Relaxed structures from a DFT study of these cases:
- the reaction aniline → NHPh* + H* (by N-H scission) on bare Ru(0001)
- the reaction aniline → C6H6N* + H* (by C-H scission) on bare Ru(0001)
- aniline adsorbed on bare Ru(0001)

They can include metastable forms and reference structures, such as a clean host or a free molecule. Learned potentials proposed many of the starting structures, and made any amorphous part.

A slab (C6H7NRu64), relaxed in r2SCAN+rVV10 with the first 32 atoms held:
78
Lattice="10.788 0 0 -5.394 9.3427 0 0 0 27.5" pbc="T T F"
Ru 0 1.557 6
Ru 2.697 1.557 6
Ru 5.394 1.557 6
Ru 8.091 1.557 6
Ru -1.348 3.893 6
Ru 1.348 3.893 6
Ru 4.045 3.893 6
Ru 6.743 3.893 6
Ru -2.697 6.228 6
Ru 0 6.228 6
Ru 2.697 6.228 6
Ru 5.394 6.228 6
Ru -4.045 8.564 6
Ru -1.348 8.564 6
Ru 1.348 8.564 6
Ru 4.045 8.564 6
Ru 1.348 0.779 8.126
Ru 4.045 0.779 8.126
Ru 6.743 0.779 8.126
Ru 9.44 0.779 8.126
Ru 0 3.114 8.126
Ru 2.697 3.114 8.126
Ru 5.394 3.114 8.126
Ru 8.091 3.114 8.126
Ru -1.348 5.45 8.126
Ru 1.348 5.45 8.126
Ru 4.045 5.45 8.126
Ru 6.743 5.45 8.126
Ru -2.697 7.786 8.126
Ru 0 7.786 8.126
Ru 2.697 7.786 8.126
Ru 5.394 7.786 8.126
Ru 5.391 1.557 10.227
Ru 4.04 3.895 10.25
Ru 5.396 6.228 10.243
Ru -4.042 8.569 10.243
Ru 1.344 8.563 10.25
Ru 4.043 8.571 10.244
Ru -0.002 1.556 10.256
Ru 2.697 1.564 10.253
Ru 8.089 1.557 10.255
Ru -1.344 3.898 10.261
Ru 1.347 3.894 10.266
Ru 6.739 3.895 10.254
Ru -2.701 6.231 10.256
Ru -0.002 6.232 10.265
Ru 2.702 6.234 10.256
Ru -1.345 8.565 10.251
Ru 1.308 0.776 12.296
Ru 4.012 0.766 12.345
Ru 6.77 0.751 12.332
Ru 9.482 0.757 12.289
Ru 0.022 3.104 12.299
Ru 2.655 3.138 12.317
Ru 8.122 3.138 12.339
Ru 5.381 3.158 12.328
Ru -1.348 5.479 12.298
Ru 1.354 5.459 12.301
Ru 4.037 5.49 12.291
Ru 6.741 5.503 12.289
Ru -0.004 7.745 12.319
Ru -2.721 7.759 12.295
Ru 2.724 7.763 12.291
Ru 5.393 7.789 12.304
C 5.409 0.129 14.415
C 4.164 2.258 14.417
C 6.626 2.269 14.447
C 4.159 0.828 14.497
C 6.664 0.838 14.479
C 5.398 3.006 14.474
N 7.846 2.981 14.528
H 3.25 2.787 14.692
H 0.026 8.415 14.69
H 3.287 0.317 14.89
H 7.536 0.342 14.894
H 8.619 2.459 14.926
H 7.77 3.912 14.924
H 5.394 4.007 14.896

A slab (C6H7NRu64), relaxed in r2SCAN+rVV10 with the first 32 atoms held:
78
Lattice="10.788 0 0 -5.394 9.3427 0 0 0 27.5" pbc="T T F"
Ru 0 1.557 6
Ru 2.697 1.557 6
Ru 5.394 1.557 6
Ru 8.091 1.557 6
Ru -1.348 3.893 6
Ru 1.348 3.893 6
Ru 4.045 3.893 6
Ru 6.743 3.893 6
Ru -2.697 6.228 6
Ru 0 6.228 6
Ru 2.697 6.228 6
Ru 5.394 6.228 6
Ru -4.045 8.564 6
Ru -1.348 8.564 6
Ru 1.348 8.564 6
Ru 4.045 8.564 6
Ru 1.348 0.779 8.126
Ru 4.045 0.779 8.126
Ru 6.743 0.779 8.126
Ru 9.44 0.779 8.126
Ru 0 3.114 8.126
Ru 2.697 3.114 8.126
Ru 5.394 3.114 8.126
Ru 8.091 3.114 8.126
Ru -1.348 5.45 8.126
Ru 1.348 5.45 8.126
Ru 4.045 5.45 8.126
Ru 6.743 5.45 8.126
Ru -2.697 7.786 8.126
Ru 0 7.786 8.126
Ru 2.697 7.786 8.126
Ru 5.394 7.786 8.126
Ru -0.002 1.56 10.227
Ru -0.002 6.224 10.243
Ru -1.355 8.563 10.244
Ru 1.35 8.563 10.244
Ru 2.696 1.561 10.25
Ru 5.392 1.55 10.256
Ru 8.087 1.562 10.25
Ru -1.355 3.89 10.252
Ru 1.349 3.89 10.251
Ru 4.041 3.893 10.265
Ru 6.741 3.894 10.266
Ru -2.697 6.232 10.256
Ru 2.692 6.231 10.256
Ru 5.391 6.222 10.261
Ru -4.047 8.567 10.255
Ru 4.041 8.567 10.254
Ru 1.386 0.769 12.332
Ru 4.079 0.767 12.291
Ru 6.703 0.766 12.292
Ru 9.395 0.769 12.329
Ru -0.006 3.15 12.344
Ru 2.73 3.138 12.319
Ru 5.389 3.105 12.301
Ru 8.05 3.139 12.317
Ru 4.02 5.435 12.298
Ru 6.763 5.436 12.298
Ru -1.366 5.487 12.296
Ru 1.359 5.484 12.295
Ru 5.388 7.747 12.339
Ru -2.658 7.76 12.289
Ru -0.004 7.785 12.304
Ru 2.65 7.761 12.289
C -0.003 0.132 14.448
C -1.221 2.271 14.419
C 1.245 2.255 14.414
C 1.257 0.814 14.48
C 9.534 0.829 14.476
C 0.016 2.99 14.495
N 5.382 8.063 14.529
H 2.166 2.772 14.689
H 8.652 2.8 14.695
H 2.121 0.306 14.895
H 8.664 0.335 14.896
H 0.023 4.001 14.888
H 4.537 7.664 14.922
H 6.219 7.654 14.93

A slab (C6H7NRu64), relaxed in r2SCAN+rVV10 with the first 32 atoms held:
78
Lattice="10.788 0 0 -5.394 9.3427 0 0 0 27.5" pbc="T T F"
Ru 0 1.557 6
Ru 2.697 1.557 6
Ru 5.394 1.557 6
Ru 8.091 1.557 6
Ru -1.348 3.893 6
Ru 1.348 3.893 6
Ru 4.045 3.893 6
Ru 6.743 3.893 6
Ru -2.697 6.228 6
Ru 0 6.228 6
Ru 2.697 6.228 6
Ru 5.394 6.228 6
Ru -4.045 8.564 6
Ru -1.348 8.564 6
Ru 1.348 8.564 6
Ru 4.045 8.564 6
Ru 1.348 0.779 8.126
Ru 4.045 0.779 8.126
Ru 6.743 0.779 8.126
Ru 9.44 0.779 8.126
Ru 0 3.114 8.126
Ru 2.697 3.114 8.126
Ru 5.394 3.114 8.126
Ru 8.091 3.114 8.126
Ru -1.348 5.45 8.126
Ru 1.348 5.45 8.126
Ru 4.045 5.45 8.126
Ru 6.743 5.45 8.126
Ru -2.697 7.786 8.126
Ru 0 7.786 8.126
Ru 2.697 7.786 8.126
Ru 5.394 7.786 8.126
Ru -0.006 1.56 10.249
Ru 1.345 3.891 10.241
Ru 6.739 3.893 10.243
Ru -2.69 6.227 10.228
Ru 5.385 6.219 10.242
Ru -1.351 8.569 10.243
Ru 2.693 1.563 10.252
Ru 5.388 1.56 10.256
Ru 8.092 1.56 10.255
Ru -1.348 3.894 10.254
Ru 4.039 3.898 10.261
Ru -0.006 6.228 10.251
Ru 2.698 6.225 10.256
Ru -4.056 8.567 10.254
Ru 1.344 8.561 10.257
Ru 4.047 8.563 10.253
Ru 1.351 0.816 12.337
Ru 4.073 0.802 12.285
Ru 6.735 0.779 12.299
Ru 9.388 0.806 12.29
Ru -0.018 3.134 12.297
Ru 2.705 3.138 12.296
Ru 5.385 3.079 12.293
Ru 8.1 3.087 12.289
Ru -1.319 5.427 12.296
Ru 1.332 5.448 12.303
Ru 3.997 5.436 12.324
Ru -2.677 7.778 12.313
Ru 0.013 7.793 12.292
Ru 2.642 7.807 12.288
Ru 6.751 5.411 12.364
Ru 5.332 7.789 12.392
C 5.158 6.502 14.383
N 1.418 0.504 14.53
C 6.305 5.614 14.483
C -3.177 6.175 14.466
C -2.967 7.611 14.46
C 5.326 7.92 14.538
C -4.139 8.445 14.462
H 4.182 6.089 14.654
H -2.345 5.556 14.79
H 2.32 0.813 14.876
H 6.153 4.62 14.887
H -2.066 8 14.925
H 4.52 8.541 14.913
H 0.65 1.004 14.964

A slab (C6H7NRu64), relaxed in r2SCAN+rVV10 with the first 32 atoms held:
78
Lattice="10.788 0 0 -5.394 9.3427 0 0 0 27.5" pbc="T T F"
Ru 0 1.557 6
Ru 2.697 1.557 6
Ru 5.394 1.557 6
Ru 8.091 1.557 6
Ru -1.348 3.893 6
Ru 1.348 3.893 6
Ru 4.045 3.893 6
Ru 6.743 3.893 6
Ru -2.697 6.228 6
Ru 0 6.228 6
Ru 2.697 6.228 6
Ru 5.394 6.228 6
Ru -4.045 8.564 6
Ru -1.348 8.564 6
Ru 1.348 8.564 6
Ru 4.045 8.564 6
Ru 1.348 0.779 8.126
Ru 4.045 0.779 8.126
Ru 6.743 0.779 8.126
Ru 9.44 0.779 8.126
Ru 0 3.114 8.126
Ru 2.697 3.114 8.126
Ru 5.394 3.114 8.126
Ru 8.091 3.114 8.126
Ru -1.348 5.45 8.126
Ru 1.348 5.45 8.126
Ru 4.045 5.45 8.126
Ru 6.743 5.45 8.126
Ru -2.697 7.786 8.126
Ru 0 7.786 8.126
Ru 2.697 7.786 8.126
Ru 5.394 7.786 8.126
Ru 8.077 1.559 10.243
Ru -1.349 3.903 10.229
Ru 1.349 3.892 10.243
Ru 6.738 3.894 10.242
Ru -4.048 8.562 10.248
Ru -1.353 8.565 10.242
Ru -0.005 1.55 10.254
Ru 2.698 1.554 10.253
Ru 5.393 1.552 10.263
Ru 4.043 3.891 10.256
Ru -2.697 6.232 10.254
Ru -0.005 6.228 10.25
Ru 2.689 6.229 10.256
Ru 5.394 6.23 10.255
Ru 1.344 8.57 10.255
Ru 4.042 8.57 10.253
Ru 6.703 0.748 12.324
Ru 1.378 0.767 12.338
Ru 4.068 0.78 12.297
Ru 0 3.141 12.313
Ru 2.73 3.131 12.285
Ru 5.355 3.13 12.293
Ru 4.039 5.45 12.299
Ru -1.356 5.493 12.296
Ru 1.357 5.462 12.292
Ru 6.72 5.478 12.289
Ru 2.686 7.733 12.288
Ru 5.389 7.733 12.288
Ru -2.693 7.766 12.297
Ru -0.013 7.779 12.303
Ru 9.409 0.729 12.394
Ru 8.059 3.148 12.362
C 8.207 1.224 14.385
C 9.517 0.655 14.54
N 1.141 0.972 14.531
C -0.153 1.535 14.464
C 8.018 2.661 14.482
C -0.283 2.967 14.46
C -1.63 3.509 14.464
H 7.358 0.588 14.652
H -1.746 4.54 14.786
H 1.862 1.596 14.878
H 7.081 3.031 14.882
H 0.507 3.551 14.924
H 4.253 8.987 14.914
H 1.188 0.055 14.961

A slab (C6H7NRu64), relaxed in r2SCAN+rVV10 with the first 32 atoms held:
78
Lattice="10.788 0 0 -5.394 9.3427 0 0 0 27.5" pbc="T T F"
Ru 0 1.557 6
Ru 2.697 1.557 6
Ru 5.394 1.557 6
Ru 8.091 1.557 6
Ru -1.348 3.893 6
Ru 1.348 3.893 6
Ru 4.045 3.893 6
Ru 6.743 3.893 6
Ru -2.697 6.228 6
Ru 0 6.228 6
Ru 2.697 6.228 6
Ru 5.394 6.228 6
Ru -4.045 8.564 6
Ru -1.348 8.564 6
Ru 1.348 8.564 6
Ru 4.045 8.564 6
Ru 1.348 0.779 8.126
Ru 4.045 0.779 8.126
Ru 6.743 0.779 8.126
Ru 9.44 0.779 8.126
Ru 0 3.114 8.126
Ru 2.697 3.114 8.126
Ru 5.394 3.114 8.126
Ru 8.091 3.114 8.126
Ru -1.348 5.45 8.126
Ru 1.348 5.45 8.126
Ru 4.045 5.45 8.126
Ru 6.743 5.45 8.126
Ru -2.697 7.786 8.126
Ru 0 7.786 8.126
Ru 2.697 7.786 8.126
Ru 5.394 7.786 8.126
Ru -0.001 1.553 10.245
Ru 8.082 1.554 10.245
Ru 1.34 3.898 10.248
Ru 4.05 3.882 10.238
Ru -0.003 6.234 10.249
Ru 2.682 6.232 10.235
Ru 5.404 6.235 10.225
Ru 2.701 1.565 10.252
Ru 5.399 1.558 10.253
Ru -1.355 3.888 10.254
Ru 6.735 3.885 10.251
Ru -2.694 6.228 10.26
Ru -4.041 8.572 10.256
Ru -1.346 8.561 10.267
Ru 1.357 8.566 10.271
Ru 4.039 8.56 10.251
Ru 4.057 0.743 12.294
Ru 1.336 0.764 12.294
Ru 6.76 0.778 12.309
Ru 9.44 0.789 12.303
Ru -0.055 3.083 12.288
Ru 2.659 3.114 12.338
Ru 8.1 3.099 12.3
Ru -1.347 5.447 12.295
Ru 1.284 5.437 12.309
Ru 4.09 5.474 12.31
Ru 6.765 5.471 12.283
Ru -2.695 7.788 12.303
Ru -0.008 7.784 12.3
Ru 5.438 7.833 12.274
Ru 5.398 3.111 12.424
Ru 2.703 7.769 12.375
C 2.496 4.622 14.332
C 4.874 5.331 14.423
C 3.487 5.671 14.369
C 4.298 2.91 14.534
C 2.889 3.241 14.481
C 5.287 3.929 14.524
N 3.04 7.045 14.503
H 1.471 4.882 14.621
H 5.586 6.089 14.742
H 4.566 1.929 14.912
H 2.183 2.556 14.938
H 3.746 7.634 14.936
H 6.255 3.729 14.968
H 2.172 7.122 15.026

A slab (C6H7NRu64), relaxed in r2SCAN+rVV10 with the first 32 atoms held:
78
Lattice="10.788 0 0 -5.394 9.3427 0 0 0 27.5" pbc="T T F"
Ru 0 1.557 6
Ru 2.697 1.557 6
Ru 5.394 1.557 6
Ru 8.091 1.557 6
Ru -1.348 3.893 6
Ru 1.348 3.893 6
Ru 4.045 3.893 6
Ru 6.743 3.893 6
Ru -2.697 6.228 6
Ru 0 6.228 6
Ru 2.697 6.228 6
Ru 5.394 6.228 6
Ru -4.045 8.564 6
Ru -1.348 8.564 6
Ru 1.348 8.564 6
Ru 4.045 8.564 6
Ru 1.348 0.779 8.126
Ru 4.045 0.779 8.126
Ru 6.743 0.779 8.126
Ru 9.44 0.779 8.126
Ru 0 3.114 8.126
Ru 2.697 3.114 8.126
Ru 5.394 3.114 8.126
Ru 8.091 3.114 8.126
Ru -1.348 5.45 8.126
Ru 1.348 5.45 8.126
Ru 4.045 5.45 8.126
Ru 6.743 5.45 8.126
Ru -2.697 7.786 8.126
Ru 0 7.786 8.126
Ru 2.697 7.786 8.126
Ru 5.394 7.786 8.126
Ru 0 1.551 10.247
Ru 2.693 1.551 10.248
Ru 5.389 1.558 10.242
Ru 8.091 1.558 10.242
Ru 1.348 3.898 10.22
Ru 1.347 8.56 10.239
Ru -1.349 3.896 10.253
Ru 4.041 3.895 10.252
Ru 6.74 3.888 10.26
Ru -2.701 6.229 10.265
Ru -0.004 6.223 10.253
Ru 2.696 6.224 10.251
Ru 5.394 6.229 10.265
Ru -4.048 8.559 10.264
Ru -1.345 8.565 10.262
Ru 4.039 8.565 10.263
Ru 1.345 0.732 12.306
Ru 4.067 0.755 12.295
Ru 6.739 0.787 12.303
Ru 9.413 0.757 12.294
Ru -0.025 3.099 12.323
Ru 2.714 3.099 12.324
Ru 5.422 3.106 12.293
Ru 8.056 3.105 12.294
Ru 6.738 5.437 12.3
Ru -1.379 5.475 12.321
Ru 4.068 5.476 12.32
Ru -2.692 7.795 12.306
Ru -0.011 7.828 12.29
Ru 2.702 7.827 12.29
Ru 5.384 7.794 12.306
Ru 1.345 5.483 12.394
C 1.355 2.637 14.445
C 0.118 4.784 14.394
C 2.574 4.796 14.397
C 0.103 3.333 14.456
C 2.598 3.344 14.458
C 1.342 5.516 14.581
H 1.359 1.587 14.738
H -0.805 5.296 14.686
H 3.491 5.315 14.691
H -0.765 2.847 14.888
H 3.473 2.865 14.885
H 0.502 7.308 15.026
H 2.162 7.318 15.026
N 1.335 6.756 15.217

A slab (C6H7NRu64), relaxed in r2SCAN+rVV10 with the first 32 atoms held:
78
Lattice="10.788 0 0 -5.394 9.3427 0 0 0 27.5" pbc="T T F"
Ru 0 1.557 6
Ru 2.697 1.557 6
Ru 5.394 1.557 6
Ru 8.091 1.557 6
Ru -1.348 3.893 6
Ru 1.348 3.893 6
Ru 4.045 3.893 6
Ru 6.743 3.893 6
Ru -2.697 6.228 6
Ru 0 6.228 6
Ru 2.697 6.228 6
Ru 5.394 6.228 6
Ru -4.045 8.564 6
Ru -1.348 8.564 6
Ru 1.348 8.564 6
Ru 4.045 8.564 6
Ru 1.348 0.779 8.126
Ru 4.045 0.779 8.126
Ru 6.743 0.779 8.126
Ru 9.44 0.779 8.126
Ru 0 3.114 8.126
Ru 2.697 3.114 8.126
Ru 5.394 3.114 8.126
Ru 8.091 3.114 8.126
Ru -1.348 5.45 8.126
Ru 1.348 5.45 8.126
Ru 4.045 5.45 8.126
Ru 6.743 5.45 8.126
Ru -2.697 7.786 8.126
Ru 0 7.786 8.126
Ru 2.697 7.786 8.126
Ru 5.394 7.786 8.126
Ru 8.09 1.556 10.249
Ru 1.346 3.878 10.221
Ru 4.044 3.892 10.241
Ru 6.741 3.899 10.249
Ru -0.009 6.232 10.222
Ru 2.712 6.241 10.245
Ru -1.353 8.571 10.244
Ru 1.352 8.58 10.247
Ru 4.043 8.567 10.242
Ru -0.007 1.56 10.257
Ru 2.695 1.555 10.256
Ru 5.396 1.56 10.254
Ru -1.357 3.907 10.26
Ru -2.698 6.215 10.274
Ru 5.385 6.229 10.255
Ru -4.057 8.57 10.264
Ru 1.341 0.798 12.299
Ru 4.043 0.788 12.289
Ru 6.735 0.829 12.295
Ru 9.439 0.802 12.293
Ru -0.006 3.076 12.285
Ru 2.704 3.07 12.289
Ru 5.409 3.093 12.295
Ru 8.081 3.098 12.326
Ru 1.35 5.407 12.278
Ru 6.734 5.453 12.322
Ru -2.747 7.818 12.283
Ru -0.059 7.793 12.292
Ru 5.404 7.812 12.29
Ru 4.058 5.437 12.375
Ru -1.32 5.516 12.444
Ru 2.705 7.808 12.414
H -2.678 4.69 13.4
N -0.383 6.683 14.055
C 0.995 6.408 14.286
C 1.457 5.064 14.414
C 2.879 4.807 14.466
C 3.823 5.869 14.54
C 1.94 7.511 14.478
C 3.331 7.237 14.563
H 0.761 4.286 14.711
H 3.198 3.806 14.754
H -0.879 7.146 14.812
H 1.545 8.451 14.848
H 4.801 5.67 14.964
H 3.987 8.002 14.962
